Relaxed structures from a DFT study of the etch step (*NH)(*O)2SiF + HF(g) + H2O(g) → (*NH)(*O)SiF2 + *OH + H2O(g) (HF breaking the Si-O back bond, with H2O as the proton's relay; NH in place of one of the site's O neighbours) on α-cristobalite SiO2(101) with 4.9 single silanols per nm²

They can include metastable forms, forms that only their symmetry keeps from distorting, and reference structures, such as a clean host or a free molecule. Many lattices were held, and may come from another functional. Learned potentials proposed many of the starting structures, and made any amorphous part.

A slab (2 F, 17 H, 1 N, 62 O and 32 Si atoms), relaxed in r2SCAN+rVV10 with the first 40 atoms held:
114
Lattice="12.8567 0 0 -2.0524 12.6918 0 0 0 25" pbc="T T F"
H 7.08 2.814 6
H 3.353 5.987 6
H -0.375 9.16 6
H 8.755 12.333 6
H 1.73 0.184 6.474
H 10.859 3.357 6.474
H 7.132 6.53 6.474
H 3.405 9.703 6.474
O 5.86 1.102 7.332
O 2.133 4.275 7.332
O 11.262 7.448 7.332
O 7.535 10.621 7.332
Si 6.589 2.542 7.355
Si 2.862 5.715 7.355
Si -0.866 8.888 7.355
Si 8.264 12.061 7.355
Si 2.254 0.295 7.843
O 9.267 0.518 7.774
Si 11.383 3.467 7.843
O 5.539 3.691 7.774
Si 7.656 6.64 7.843
O 1.812 6.864 7.774
Si 3.929 9.813 7.843
O 10.941 10.037 7.774
O 0 2.816 7.898
O 9.129 5.989 7.898
O 5.402 9.162 7.898
O 1.675 12.335 7.898
Si 5.232 0.017 8.345
O 2.383 1.84 8.29
Si 1.505 3.19 8.345
O 11.512 5.013 8.29
Si 10.634 6.363 8.345
O 7.785 8.186 8.29
Si 6.907 9.536 8.345
O 4.058 11.358 8.29
O 7.806 2.577 8.414
O 4.078 5.75 8.414
O 0.351 8.923 8.414
O 9.481 12.096 8.414
Si 9.104 1.719 8.855
O 10.408 2.671 8.867
Si 5.377 4.892 8.854
O 6.68 5.847 8.864
Si 1.651 8.065 8.855
O 2.954 9.021 8.865
Si 10.781 11.239 8.851
O -0.771 12.193 8.865
O 5.277 0.635 9.84
O 1.533 3.866 9.807
O 10.641 7.019 9.819
O 6.947 10.144 9.833
O 5.182 4.301 10.345
O 8.89 1.137 10.357
O 1.446 7.505 10.355
O 10.587 10.674 10.351
H 5.284 11.892 11.037
O 0.069 2.212 11.196
Si 0.837 3.637 11.238
O 9.087 5.45 11.235
Si 4.554 0.473 11.271
Si 9.939 6.829 11.256
O 5.515 8.463 11.325
Si 6.219 9.914 11.259
O 1.777 11.723 11.323
O 5.073 11.044 11.447
O 3.465 1.653 11.493
O -0.194 4.838 11.551
O 8.969 8.08 11.575
Si 9.412 1.42 11.88
Si 5.639 4.49 11.89
Si 1.915 7.701 11.896
Si 11.066 10.916 11.88
O 10.884 0.791 12.096
O 9.538 3.01 12.132
O 7.118 3.879 12.129
O 3.379 7.071 12.122
O -0.324 10.293 12.123
O -1.646 12.488 12.227
Si 12.429 1.173 12.342
Si 8.651 4.345 12.345
O 5.746 6.043 12.293
O 2.033 9.264 12.294
O 5.673 0.682 12.415
O 1.983 3.662 12.38
O 11.096 6.804 12.389
Si 4.923 7.427 12.431
O 7.381 10.054 12.389
Si 1.223 10.651 12.41
Si 3.276 2.739 12.692
Si -0.435 5.936 12.723
Si 8.711 9.186 12.736
O 4.581 3.682 12.811
O 0.839 6.927 12.83
O 9.984 10.185 12.839
N 8.404 0.593 12.981
H 6.818 12.44 13.306
Si 6.812 0.647 13.541
O -0.204 1.864 13.801
O 8.888 4.971 13.827
O 5.055 8.049 13.918
O 1.403 11.324 13.888
H 0.705 1.823 14.137
O 2.893 1.972 14.08
O -0.791 5.18 14.122
O 8.366 8.46 14.148
H 3.271 1.1 14.247
H 9.798 4.937 14.156
H -0.408 4.307 14.27
H 8.775 7.608 14.337
H 5.944 8.22 14.252
H 2.184 11.06 14.386
F 4.515 12.064 14.45
F 6.56 1.898 14.466

A slab (2 F, 17 H, 1 N, 62 O and 32 Si atoms), relaxed in r2SCAN+rVV10 with the first 40 atoms held:
114
Lattice="12.8567 0 0 -2.0524 12.6918 0 0 0 25" pbc="T T F"
H 7.08 2.814 6
H 3.353 5.987 6
H -0.375 9.16 6
H 8.755 12.333 6
H 1.73 0.184 6.474
H 10.859 3.357 6.474
H 7.132 6.53 6.474
H 3.405 9.703 6.474
O 5.86 1.102 7.332
O 2.133 4.275 7.332
O 11.262 7.448 7.332
O 7.535 10.621 7.332
Si 6.589 2.542 7.355
Si 2.862 5.715 7.355
Si -0.866 8.888 7.355
Si 8.264 12.061 7.355
Si 2.254 0.295 7.843
O 9.267 0.518 7.774
Si 11.383 3.467 7.843
O 5.539 3.691 7.774
Si 7.656 6.64 7.843
O 1.812 6.864 7.774
Si 3.929 9.813 7.843
O 10.941 10.037 7.774
O 0 2.816 7.898
O 9.129 5.989 7.898
O 5.402 9.162 7.898
O 1.675 12.335 7.898
Si 5.232 0.017 8.345
O 2.383 1.84 8.29
Si 1.505 3.19 8.345
O 11.512 5.013 8.29
Si 10.634 6.363 8.345
O 7.785 8.186 8.29
Si 6.907 9.536 8.345
O 4.058 11.358 8.29
O 7.806 2.577 8.414
O 4.078 5.75 8.414
O 0.351 8.923 8.414
O 9.481 12.096 8.414
Si 10.781 11.24 8.849
Si 9.105 1.719 8.857
O 10.409 2.675 8.863
Si 5.378 4.89 8.856
O 6.68 5.845 8.865
Si 1.65 8.065 8.852
O 2.956 9.024 8.877
O -0.769 12.191 8.867
O 5.259 0.646 9.832
O 1.541 3.859 9.81
O 10.644 7.003 9.827
O 6.899 10.143 9.838
O 5.175 4.299 10.347
O 10.592 10.664 10.346
O 8.912 1.156 10.356
O 1.443 7.497 10.35
O 0.111 2.163 11.189
Si 0.863 3.596 11.244
O 9.153 5.371 11.247
Si 4.586 0.43 11.274
Si 9.968 6.773 11.271
O 5.646 8.282 11.254
Si 6.224 9.8 11.266
O 1.892 11.632 11.32
O 3.436 1.542 11.528
H 4.123 10.455 11.497
O -0.172 4.788 11.579
O 8.977 8.005 11.607
O 5.008 10.822 11.609
Si 9.435 1.354 11.882
Si 5.658 4.406 11.892
Si 1.946 7.658 11.882
Si 11.087 10.882 11.873
O 10.919 0.733 12.051
O 7.149 3.81 12.073
O 3.42 7.033 12.056
O -0.293 10.255 12.083
O 9.558 2.934 12.225
O -1.612 12.445 12.247
Si 12.452 1.128 12.331
O 2.086 9.225 12.291
O 5.689 0.651 12.423
O 2.019 3.615 12.378
Si 8.671 4.278 12.354
O 5.749 5.933 12.388
O 11.139 6.772 12.392
Si 4.969 7.34 12.401
O 7.402 10.01 12.367
Si 1.246 10.603 12.405
Si 3.283 2.659 12.704
Si -0.399 5.899 12.74
Si 8.729 9.144 12.738
O 4.619 3.559 12.796
O 0.884 6.887 12.828
O 10.013 10.131 12.826
N 8.45 0.475 12.959
H 6.802 12.249 13.136
Si 6.863 0.563 13.511
O -0.204 1.831 13.789
O 8.843 4.946 13.829
O 5.058 8.064 13.845
O 1.391 11.272 13.885
H 0.698 1.783 14.143
O 2.885 1.928 14.107
H 9.725 4.872 14.218
O -0.735 5.164 14.151
H 5.934 8.234 14.212
O 8.374 8.452 14.165
H 3.253 1.054 14.284
H -0.384 4.275 14.284
F 6.669 1.825 14.44
H 8.756 7.588 14.356
H 2.215 11.097 14.355
F 4.508 11.99 14.422

A slab (2 F, 17 H, 1 N, 62 O and 32 Si atoms), relaxed in r2SCAN+rVV10 with the first 40 atoms held:
114
Lattice="12.8567 0 0 -2.0524 12.6918 0 0 0 25" pbc="T T F"
H 7.08 2.814 6
H 3.353 5.987 6
H -0.375 9.16 6
H 8.755 12.333 6
H 1.73 0.184 6.474
H 10.859 3.357 6.474
H 7.132 6.53 6.474
H 3.405 9.703 6.474
O 5.86 1.102 7.332
O 2.133 4.275 7.332
O 11.262 7.448 7.332
O 7.535 10.621 7.332
Si 6.589 2.542 7.355
Si 2.862 5.715 7.355
Si -0.866 8.888 7.355
Si 8.264 12.061 7.355
Si 2.254 0.295 7.843
O 9.267 0.518 7.774
Si 11.383 3.467 7.843
O 5.539 3.691 7.774
Si 7.656 6.64 7.843
O 1.812 6.864 7.774
Si 3.929 9.813 7.843
O 10.941 10.037 7.774
O 0 2.816 7.898
O 9.129 5.989 7.898
O 5.402 9.162 7.898
O 1.675 12.335 7.898
Si 5.232 0.017 8.345
O 2.383 1.84 8.29
Si 1.505 3.19 8.345
O 11.512 5.013 8.29
Si 10.634 6.363 8.345
O 7.785 8.186 8.29
Si 6.907 9.536 8.345
O 4.058 11.358 8.29
O 7.806 2.577 8.414
O 4.078 5.75 8.414
O 0.351 8.923 8.414
O 9.481 12.096 8.414
Si 10.781 11.24 8.849
Si 9.105 1.72 8.857
O 10.409 2.675 8.863
Si 5.378 4.89 8.856
O 6.681 5.845 8.866
Si 1.649 8.065 8.852
O 2.956 9.023 8.876
O -0.769 12.191 8.867
O 5.259 0.643 9.833
O 1.542 3.858 9.811
O 10.647 7.003 9.826
O 6.898 10.142 9.839
O 5.176 4.301 10.348
O 10.585 10.666 10.346
O 8.914 1.157 10.356
O 1.441 7.497 10.35
O 0.125 2.153 11.19
Si 0.869 3.59 11.245
O 9.16 5.364 11.24
Si 4.59 0.423 11.277
Si 9.971 6.768 11.269
O 5.647 8.278 11.256
Si 6.225 9.796 11.267
O 1.891 11.626 11.322
O 3.441 1.536 11.534
H 4.124 10.443 11.524
O -0.172 4.775 11.583
O 8.975 7.995 11.607
O 5.009 10.818 11.61
Si 9.441 1.352 11.88
Si 5.661 4.404 11.892
Si 1.946 7.653 11.882
Si 11.085 10.874 11.871
O 10.926 0.732 12.047
O 7.153 3.81 12.071
O 3.42 7.029 12.051
O -0.294 10.244 12.068
O 9.562 2.931 12.228
Si 12.458 1.122 12.332
O 2.084 9.219 12.298
O -1.61 12.435 12.255
O 5.696 0.642 12.422
O 2.026 3.613 12.377
Si 8.675 4.276 12.351
O 5.749 5.931 12.393
O 11.14 6.765 12.391
Si 4.967 7.337 12.402
O 7.404 10.003 12.368
Si 1.241 10.597 12.403
Si 3.289 2.656 12.706
Si -0.399 5.891 12.74
Si 8.73 9.134 12.737
O 4.626 3.554 12.798
O 0.886 6.878 12.826
O 10.015 10.12 12.825
N 8.458 0.471 12.957
H 6.816 12.248 13.139
Si 6.871 0.551 13.51
O -0.2 1.827 13.79
O 8.848 4.95 13.823
O 5.048 8.063 13.845
O 1.373 11.269 13.883
H 0.704 1.781 14.142
O 2.889 1.929 14.111
H 9.731 4.877 14.211
O -0.736 5.161 14.154
H 5.923 8.239 14.213
O 8.378 8.44 14.164
H 3.256 1.054 14.288
H -0.387 4.271 14.286
H 8.741 7.564 14.34
F 6.673 1.809 14.444
H 2.171 11.061 14.381
F 4.524 11.973 14.416

A slab (2 F, 17 H, 1 N, 62 O and 32 Si atoms), relaxed in r2SCAN+rVV10 with the first 40 atoms held:
114
Lattice="12.8567 0 0 -2.0524 12.6918 0 0 0 25" pbc="T T F"
H 7.08 2.814 6
H 3.353 5.987 6
H -0.375 9.16 6
H 8.755 12.333 6
H 1.73 0.184 6.474
H 10.859 3.357 6.474
H 7.132 6.53 6.474
H 3.405 9.703 6.474
O 5.86 1.102 7.332
O 2.133 4.275 7.332
O 11.262 7.448 7.332
O 7.535 10.621 7.332
Si 6.589 2.542 7.355
Si 2.862 5.715 7.355
Si -0.866 8.888 7.355
Si 8.264 12.061 7.355
Si 2.254 0.294 7.843
O 9.266 0.518 7.774
Si 11.383 3.467 7.843
O 5.539 3.691 7.774
Si 7.656 6.64 7.843
O 1.812 6.864 7.774
Si 3.929 9.813 7.843
O 10.942 10.037 7.774
O 0 2.816 7.898
O 9.129 5.989 7.898
O 5.402 9.162 7.898
O 1.675 12.335 7.898
Si 5.232 0.017 8.345
O 2.383 1.84 8.29
Si 1.505 3.19 8.345
O 11.512 5.013 8.29
Si 10.634 6.363 8.345
O 7.785 8.186 8.29
Si 6.907 9.536 8.345
O 4.058 11.358 8.29
O 7.806 2.577 8.414
O 4.078 5.75 8.414
O 0.351 8.923 8.414
O 9.48 12.096 8.414
Si 10.781 11.239 8.849
Si 9.104 1.717 8.858
O 10.408 2.673 8.864
Si 5.38 4.891 8.852
O 6.68 5.849 8.865
Si 1.65 8.064 8.85
O 2.954 9.025 8.876
O -0.77 12.192 8.868
O 5.228 0.649 9.833
O 1.541 3.855 9.814
O 10.647 7.014 9.823
O 6.912 10.162 9.83
O 5.2 4.296 10.344
O 1.455 7.471 10.339
O 10.595 10.654 10.342
O 8.907 1.145 10.355
O 0.1 2.185 11.212
O 5.632 8.334 11.243
Si 4.588 0.469 11.297
Si 0.863 3.61 11.251
O 9.167 5.397 11.26
Si 9.979 6.799 11.273
Si 6.231 9.842 11.259
O 1.894 11.678 11.401
H 4.137 10.5 11.506
O 3.461 1.599 11.578
O -0.16 4.815 11.581
O 8.988 8.03 11.611
O 5.022 10.876 11.589
Si 9.451 1.36 11.871
Si 5.703 4.441 11.878
Si 1.974 7.658 11.861
Si -1.75 10.879 11.861
O 10.927 0.719 12.045
O 3.444 7.023 12.048
O 7.18 3.821 12.088
O -0.279 10.241 12.067
O 9.599 2.946 12.17
O 2.123 9.232 12.221
O -1.589 12.447 12.213
Si 12.46 1.117 12.331
O 5.813 5.979 12.332
O 5.741 0.711 12.394
O 2.014 3.632 12.391
Si 8.709 4.281 12.352
O 11.156 6.805 12.388
Si 4.99 7.362 12.382
O 7.41 10.036 12.362
Si 1.255 10.586 12.425
Si 3.316 2.738 12.733
Si -0.381 5.934 12.735
Si 8.737 9.173 12.735
O 4.649 3.642 12.805
O 0.91 6.91 12.825
O 10.029 10.149 12.828
N 8.474 0.521 12.991
H 6.887 12.354 13.277
Si 6.874 0.544 13.508
O -0.207 1.777 13.808
O 8.897 4.903 13.843
O 5.079 8.06 13.838
O 1.362 11.12 13.952
H 0.67 1.675 14.203
O 2.97 2.085 14.183
H 9.798 4.875 14.194
O -0.733 5.217 14.154
H 5.959 8.234 14.197
O 8.366 8.497 14.167
F 4.523 11.915 14.34
H -0.289 4.386 14.358
H 8.828 7.695 14.428
H 2.221 11.042 14.38
F 6.606 1.725 14.53
H 3.687 1.712 14.703

A slab (2 F, 17 H, 1 N, 62 O and 32 Si atoms), relaxed in r2SCAN+rVV10 with the first 40 atoms held:
114
Lattice="12.8567 0 0 -2.0524 12.6918 0 0 0 25" pbc="T T F"
H 7.08 2.814 6
H 3.353 5.987 6
H -0.375 9.16 6
H 8.755 12.333 6
H 1.73 0.184 6.474
H 10.859 3.357 6.474
H 7.132 6.53 6.474
H 3.405 9.703 6.474
O 5.86 1.102 7.332
O 2.133 4.275 7.332
O 11.262 7.448 7.332
O 7.535 10.621 7.332
Si 6.589 2.542 7.355
Si 2.862 5.715 7.355
Si -0.866 8.888 7.355
Si 8.264 12.061 7.355
Si 2.254 0.295 7.843
O 9.267 0.518 7.774
Si 11.383 3.467 7.843
O 5.539 3.691 7.774
Si 7.656 6.64 7.843
O 1.812 6.864 7.774
Si 3.929 9.813 7.843
O 10.941 10.037 7.774
O 0 2.816 7.898
O 9.129 5.989 7.898
O 5.402 9.162 7.898
O 1.675 12.335 7.898
Si 5.232 0.017 8.345
O 2.383 1.84 8.29
Si 1.505 3.19 8.345
O 11.512 5.013 8.29
Si 10.634 6.363 8.345
O 7.785 8.186 8.29
Si 6.907 9.536 8.345
O 4.058 11.358 8.29
O 7.806 2.577 8.414
O 4.078 5.75 8.414
O 0.351 8.923 8.414
O 9.481 12.096 8.414
Si 5.378 4.893 8.847
Si 10.779 11.239 8.844
Si 9.102 1.71 8.866
O 10.407 2.667 8.867
O 6.68 5.851 8.867
Si 1.651 8.068 8.851
O 2.955 9.023 8.868
O -0.77 12.188 8.868
O 5.263 0.676 9.811
O 1.576 3.853 9.811
O 10.693 6.981 9.833
O 6.85 10.204 9.82
O 5.191 4.303 10.339
O 10.559 10.654 10.331
O 8.909 1.123 10.374
O 1.458 7.516 10.356
O 0.227 2.103 11.184
Si 4.651 0.514 11.287
Si 0.931 3.557 11.253
O 9.262 5.309 11.257
Si 10.083 6.704 11.298
Si 6.442 9.89 11.346
O 5.665 8.469 11.372
O 3.466 1.604 11.514
O 2.052 11.701 11.473
O -0.131 4.717 11.6
O 9.088 7.896 11.69
O -0.138 10.232 11.791
Si -1.639 10.821 11.799
Si 9.508 1.345 11.871
Si 5.717 4.453 11.862
Si 2.011 7.653 11.87
O 10.992 0.709 11.973
O 7.19 3.785 12.017
O 3.503 7.044 11.98
O 5.494 11.043 12.009
H 6.462 1.491 12.242
O 9.653 2.922 12.206
O -1.538 12.376 12.229
Si 12.53 1.06 12.299
Si 8.72 4.236 12.341
O 5.856 5.998 12.3
O 7.764 9.966 12.251
O 5.781 0.825 12.395
O 2.071 3.628 12.402
O 11.259 6.704 12.407
Si 5.029 7.38 12.394
O 2.142 9.195 12.363
Si 1.322 10.592 12.384
Si 3.359 2.702 12.713
O 4.681 3.636 12.799
Si -0.283 5.835 12.765
O 1.002 6.824 12.825
Si 8.987 9.074 12.798
O 10.33 9.975 12.846
N 8.481 0.688 13.079
Si 5.732 11.862 13.386
O -0.164 1.746 13.772
O 8.756 4.828 13.848
H 8.602 1.226 13.935
O 5.207 7.899 13.926
O 1.257 11.235 13.878
H 0.73 1.695 14.144
O 3.017 1.971 14.127
O -0.562 5.129 14.199
H 9.6 5.127 14.205
H 4.725 8.68 14.211
F 4.406 11.883 14.249
H -0.327 4.198 14.285
O 8.752 8.511 14.29
H 3.523 1.183 14.357
F 6.661 11.055 14.395
H 7.875 8.182 14.51
H 0.897 10.699 14.589
